Relaxed point defects in La3Sc5O12 (Ia-3d)

Each is one defect in a periodic cell, named by the atoms that it adds and removes. Nearby atoms may have rearranged, and its site needn't be the most stable one. Unless it was free, the lattice is the bulk crystal's, which may come from another functional.

Zn in place of one Sc atom (La12O48Sc19Zn, charge +1, atomic moments summing to 1.8 μB), loosely relaxed in r2SCAN:
80
Lattice="6.5796 6.5796 -6.5796 6.5796 6.5796 6.5796 6.5796 -6.5796 -6.5796" pbc="T T T"
O 12.811 0.73 -11.171
Sc 11.506 0 -9.87
Sc 9.863 3.282 -9.862
O 14.509 2.556 -9.513
O 10.186 1.293 -9.143
Sc 13.176 3.283 -8.23
O 9.153 3.645 -7.885
O 8.528 -0.361 -7.304
O 12.448 1.962 -6.952
O 7.295 -4.589 -6.946
O 13.87 4.604 -6.925
Sc 6.58 -6.566 -6.575
Sc 9.85 -1.654 -6.567
La 9.871 1.643 -6.594
Sc 9.877 4.934 -6.572
La 16.445 4.947 -6.567
Sc 6.565 -0.011 -6.549
O 7.29 1.975 -6.238
O 11.168 -0.358 -5.871
O 8.569 6.242 -5.86
O 15.104 6.946 -5.857
O 15.736 2.935 -5.277
O 10.622 3.627 -5.282
O 9.187 -2.996 -5.249
La 6.576 -3.313 -4.932
Sc 6.598 3.298 -4.933
La 13.163 3.253 -4.948
O 6.944 -0.738 -4.594
O 13.511 0.715 -4.609
O 12.755 5.9 -4.622
O 9.522 1.315 -4.015
O 16.767 5.285 -4.018
O 10.282 7.86 -3.973
O 5.271 2.596 -3.643
O 7.929 4.023 -3.648
O 14.449 9.129 -3.62
La 4.936 -0.003 -3.289
Sc 8.229 -0.001 -3.29
La 11.529 -0.001 -3.288
Sc 9.895 3.272 -3.327
Sc 16.443 3.299 -3.298
La 8.239 6.577 -3.29
Zn 11.543 6.579 -3.289
La 14.75 6.579 -3.293
Sc 9.895 9.885 -3.255
O 14.447 4.027 -2.962
O 5.27 -2.597 -2.939
O 11.853 2.558 -2.945
O 9.523 -1.316 -2.567
O 2.942 1.318 -2.578
O 10.286 5.298 -2.605
O 6.943 0.741 -1.99
O 6.23 5.849 -1.988
O 12.758 7.259 -1.961
La 6.578 3.315 -1.648
Sc 13.143 3.31 -1.647
La 13.163 9.907 -1.641
O 9.186 2.996 -1.333
O 3.99 3.66 -1.32
O 10.62 9.534 -1.297
O 4.601 -0.36 -0.749
O 11.17 0.361 -0.709
O 8.569 6.914 -0.721
O 12.417 4.596 -0.323
Sc 6.566 0.011 -0.035
La 3.295 1.633 -0.049
Sc 9.849 1.655 -0.014
La 9.873 4.941 0.05
Sc 6.579 6.565 -0.006
Sc 9.876 8.223 -0.01
O 5.838 1.983 0.321
O 7.294 4.59 0.367
O 12.446 11.196 0.368
O 11.18 6.938 0.748
O 10.571 2.918 1.32
Sc 6.564 3.268 1.646
O 9.521 5.262 2.577
O 5.272 4.021 2.941
Sc 8.225 6.58 3.29
O 6.932 5.865 4.608

Zn in place of one Sc atom (La12O48Sc19Zn, charge +3), loosely relaxed in r2SCAN:
80
Lattice="6.5796 6.5796 -6.5796 6.5796 6.5796 6.5796 6.5796 -6.5796 -6.5796" pbc="T T T"
O 12.853 0.733 -11.147
Sc 11.533 0.017 -9.857
Sc 9.905 3.302 -9.826
O 14.594 2.523 -9.494
O 10.193 1.293 -9.124
Sc 13.22 3.286 -8.222
O 9.2 3.672 -7.837
O 8.593 -0.362 -7.246
O 7.306 -4.593 -6.953
O 12.464 1.94 -6.982
O 13.741 4.628 -6.812
La 9.892 1.645 -6.572
Sc 19.704 6.599 -6.551
Sc 9.897 -1.659 -6.508
Sc 6.639 0.009 -6.522
La 16.421 4.938 -6.513
Sc 9.945 4.961 -6.542
O 7.33 1.979 -6.197
O 11.208 -0.356 -5.826
O 8.615 6.279 -5.806
O 14.978 6.923 -5.784
O 15.728 2.94 -5.299
O 9.263 -3.085 -5.231
O 10.681 3.663 -5.22
La 6.608 -3.332 -4.935
La 13.181 3.103 -4.944
Sc 6.588 3.306 -4.929
O 11.891 6.298 -4.669
O 6.975 -0.757 -4.598
O 13.521 0.698 -4.606
O 10.79 7.092 -4.584
O 16.801 5.324 -4.052
O 9.554 1.32 -4.032
O 5.242 2.603 -3.657
O 7.928 4.012 -3.649
O 14.488 9.188 -3.625
La 4.93 0.02 -3.363
La 11.536 0.029 -3.259
Sc 8.228 0.057 -3.316
Sc 9.877 3.247 -3.251
Sc 16.444 3.36 -3.342
Sc 9.865 -3.102 -3.204
La 8.245 6.507 -3.237
La 14.828 6.677 -3.243
O 14.363 4.159 -3.063
O 5.328 -2.622 -2.946
O 11.863 2.532 -2.914
O 2.88 1.385 -2.648
O 9.483 -1.264 -2.526
O 10.14 5.187 -2.459
Zn 11.618 6.195 -2.478
O 6.919 0.754 -2.018
O 6.277 5.843 -2.002
O 12.895 7.336 -1.945
La 6.57 3.333 -1.66
Sc 13.185 3.317 -1.67
La 13.177 9.901 -1.625
O 3.957 3.722 -1.368
O 9.121 2.875 -1.289
O 10.602 9.518 -1.329
O 4.567 -0.323 -0.872
O 8.572 6.913 -0.709
O 11.147 0.35 -0.646
O 12.444 4.635 -0.403
Sc 6.513 0.076 -0.155
La 3.248 1.672 -0.231
Sc 6.589 6.547 -0.008
Sc 9.891 8.211 -0.012
Sc 9.792 1.617 0.071
La 9.83 4.895 0.078
O 5.826 2.02 0.282
O 7.298 4.587 0.376
O 12.448 11.203 0.365
O 11.205 6.914 0.704
O 10.587 2.908 1.341
Sc 6.564 3.266 1.648
O 9.553 5.264 2.591
O 5.263 4.001 2.96
Sc 8.229 6.554 3.294
O 6.935 5.883 4.637

Zn in place of one Sc atom (La12O48Sc19Zn, atomic moments summing to 0.9 μB), loosely relaxed in r2SCAN:
80
Lattice="6.5796 6.5796 -6.5796 6.5796 6.5796 6.5796 6.5796 -6.5796 -6.5796" pbc="T T T"
O 12.827 0.723 -11.171
Sc 11.517 0 -9.87
Sc 9.867 3.283 -9.862
O 14.506 2.559 -9.516
O 10.199 1.297 -9.149
Sc 13.177 3.28 -8.229
O 9.151 3.644 -7.882
O 8.526 -0.35 -7.314
O 7.298 -4.591 -6.934
O 12.449 1.97 -6.943
O 13.874 4.604 -6.933
Sc 6.582 -6.571 -6.574
Sc 9.852 -1.639 -6.591
La 9.871 1.645 -6.591
Sc 9.879 4.933 -6.569
La 16.446 4.945 -6.571
O 7.294 1.977 -6.231
O 11.174 -0.354 -5.877
O 8.57 6.236 -5.856
O 15.103 6.934 -5.847
O 9.155 -2.937 -5.268
O 15.734 2.936 -5.279
O 10.606 3.621 -5.275
La 6.58 -3.3 -4.929
Sc 6.598 3.301 -4.933
La 13.146 3.288 -4.94
O 6.929 -0.726 -4.597
O 13.513 0.711 -4.611
O 12.758 5.865 -4.619
O 9.523 1.304 -4.018
O 16.78 5.282 -4.012
O 10.264 7.905 -4.007
O 5.275 2.589 -3.646
O 7.925 4.018 -3.644
O 14.46 9.141 -3.633
La 4.927 -0.004 -3.288
Sc 8.224 -0.001 -3.289
La 11.529 -0.001 -3.288
Sc 9.893 3.285 -3.291
Sc 16.447 3.297 -3.298
La 8.294 6.577 -3.291
Zn 11.513 6.581 -3.289
La 14.728 6.58 -3.293
O 14.458 4.017 -2.95
O 5.274 -2.59 -2.934
O 11.856 2.553 -2.938
O 9.523 -1.305 -2.565
O 2.94 1.32 -2.581
O 10.265 5.254 -2.573
O 6.927 0.729 -1.986
O 6.247 5.856 -1.99
O 12.761 7.295 -1.963
La 13.147 9.874 -1.651
La 6.582 3.303 -1.645
Sc 13.15 3.301 -1.646
O 9.154 2.936 -1.316
O 4 3.652 -1.32
O 10.605 9.539 -1.304
O 4.596 -0.355 -0.737
O 11.175 0.357 -0.702
O 8.571 6.918 -0.726
O 12.427 4.594 -0.331
Sc 6.558 0.002 -0.009
La 3.305 1.646 0.001
Sc 9.851 1.641 0.01
La 9.887 4.924 -0.003
Sc 6.582 6.57 -0.007
Sc 13.138 6.578 0.005
Sc 9.878 8.224 -0.013
O 5.845 1.986 0.33
O 7.3 4.593 0.356
O 12.446 11.188 0.36
O 11.176 6.934 0.736
O 10.582 2.925 1.319
Sc 6.572 3.278 1.645
O 9.519 5.26 2.578
O 5.274 4.026 2.933
Sc 3.313 3.295 3.289
Sc 8.226 6.579 3.289
O 6.934 5.87 4.61

Zn in place of one Sc atom (La12O48Sc19Zn, charge +2, atomic moments summing to 0.8 μB), loosely relaxed in r2SCAN:
80
Lattice="6.5796 6.5796 -6.5796 6.5796 6.5796 6.5796 6.5796 -6.5796 -6.5796" pbc="T T T"
Sc 13.149 0.008 -13.131
O 12.844 0.732 -11.148
Sc 11.526 0.017 -9.859
Sc 9.895 3.298 -9.831
O 14.583 2.523 -9.505
O 10.183 1.29 -9.129
Sc 13.219 3.289 -8.225
O 9.179 3.665 -7.848
O 8.586 -0.376 -7.246
O 7.3 -4.588 -6.963
O 12.466 1.939 -6.991
O 13.743 4.628 -6.817
La 9.887 1.643 -6.569
Sc 9.89 -1.667 -6.51
Sc 6.644 0.008 -6.513
La 16.428 4.94 -6.508
Sc 9.908 4.957 -6.53
O 7.331 1.977 -6.182
O 11.207 -0.363 -5.84
O 8.594 6.284 -5.818
O 14.992 6.92 -5.794
O 15.721 2.934 -5.294
O 9.267 -3.096 -5.228
O 10.666 3.651 -5.236
La 13.163 3.108 -4.951
La 6.594 -3.339 -4.947
Sc 6.579 3.305 -4.932
O 6.971 -0.771 -4.591
O 13.516 0.701 -4.608
O 12.045 6.394 -4.601
O 10.933 7.172 -4.506
O 9.552 1.313 -4.03
O 16.796 5.319 -4.042
O 5.237 2.6 -3.657
O 7.925 4.018 -3.661
O 14.478 9.182 -3.634
La 4.924 0.01 -3.354
Sc 8.225 0.054 -3.319
Sc 9.881 3.252 -3.272
Sc 16.436 3.353 -3.337
La 8.253 6.505 -3.257
Sc 9.859 -3.108 -3.204
La 11.531 0.031 -3.249
La 14.816 6.674 -3.242
O 14.356 4.157 -3.068
O 5.319 -2.622 -2.946
O 11.862 2.536 -2.92
O 2.881 1.373 -2.638
O 9.477 -1.272 -2.528
O 10.141 5.192 -2.471
Zn 11.61 6.217 -2.445
O 6.913 0.748 -2.027
O 6.283 5.847 -2.013
O 12.902 7.345 -1.915
La 6.574 3.332 -1.666
Sc 13.179 3.322 -1.673
La 13.176 9.886 -1.626
O 3.945 3.712 -1.368
O 9.119 2.877 -1.297
O 10.587 9.512 -1.329
O 4.566 -0.328 -0.834
O 11.146 0.347 -0.659
O 8.572 6.915 -0.71
O 12.437 4.634 -0.402
Sc 6.523 0.08 -0.158
La 3.246 1.658 -0.215
Sc 6.589 6.55 -0.013
Sc 9.889 8.206 -0.005
Sc 9.802 1.618 0.056
La 9.83 4.893 0.065
O 5.843 2.034 0.251
O 7.299 4.592 0.374
O 12.435 11.195 0.358
O 11.203 6.912 0.717
O 10.587 2.908 1.337
Sc 6.557 3.268 1.639
O 9.545 5.26 2.59
O 5.254 3.994 2.957
Sc 8.224 6.552 3.289
O 6.929 5.877 4.623

Zn in place of one Sc atom (La12O48Sc19Zn, charge -1), loosely relaxed in r2SCAN:
80
Lattice="6.5796 6.5796 -6.5796 6.5796 6.5796 6.5796 6.5796 -6.5796 -6.5796" pbc="T T T"
O 12.818 0.719 -11.181
Sc 11.517 0 -9.87
Sc 9.867 3.286 -9.868
O 14.485 2.567 -9.509
O 10.209 1.307 -9.153
Sc 13.166 3.284 -8.226
O 9.149 3.637 -7.887
O 8.546 -0.359 -7.305
O 7.3 -4.596 -6.928
O 12.443 1.979 -6.93
O 13.885 4.603 -6.94
Sc 9.863 -1.644 -6.586
La 9.871 1.642 -6.587
Sc 9.88 4.926 -6.576
La 16.443 4.948 -6.574
Sc 13.143 6.571 -6.551
O 7.305 1.978 -6.225
O 11.178 -0.354 -5.869
O 8.563 6.218 -5.867
O 15.124 6.943 -5.859
O 9.145 -2.931 -5.268
O 15.732 2.942 -5.274
O 10.591 3.619 -5.274
La 6.582 -3.296 -4.926
Sc 6.587 3.296 -4.937
La 13.136 3.335 -4.93
O 6.925 -0.719 -4.599
O 13.512 0.715 -4.606
O 12.791 5.839 -4.619
O 9.524 1.304 -4.011
O 16.792 5.27 -4.009
O 10.233 7.907 -4.031
O 7.905 4.011 -3.651
O 14.468 9.153 -3.651
O 5.273 2.579 -3.646
La 4.928 -0.005 -3.288
Sc 8.223 -0.001 -3.289
La 11.527 -0.003 -3.289
Sc 9.887 3.318 -3.282
Sc 16.447 3.294 -3.292
La 8.322 6.581 -3.289
Zn 11.514 6.582 -3.29
La 14.7 6.577 -3.297
Sc 9.886 9.843 -3.299
O 5.27 -2.581 -2.935
O 11.851 2.558 -2.933
O 14.467 4.002 -2.932
O 9.524 -1.307 -2.571
O 2.94 1.315 -2.578
O 10.235 5.251 -2.549
O 6.924 0.722 -1.983
O 6.238 5.86 -1.979
O 12.793 7.321 -1.962
La 13.135 9.831 -1.666
La 6.584 3.298 -1.647
Sc 13.15 3.294 -1.638
O 9.144 2.93 -1.316
O 4.007 3.639 -1.311
O 10.59 9.541 -1.305
O 4.6 -0.359 -0.731
O 11.18 0.357 -0.711
O 8.564 6.936 -0.714
O 12.439 4.595 -0.33
Sc 0.004 0.002 0.003
La 3.315 1.632 0.042
Sc 9.863 1.645 0.005
La 9.893 4.938 -0.041
Sc 6.582 6.578 -0.004
Sc 13.143 6.588 -0.029
Sc 9.878 8.231 -0.006
O 5.858 1.985 0.329
O 7.3 4.598 0.35
O 12.441 11.179 0.347
O 11.179 6.938 0.73
O 10.589 2.938 1.311
Sc 6.572 3.285 1.638
O 9.519 5.264 2.576
O 5.268 4.02 2.927
Sc 8.226 6.579 3.289
O 6.934 5.867 4.605
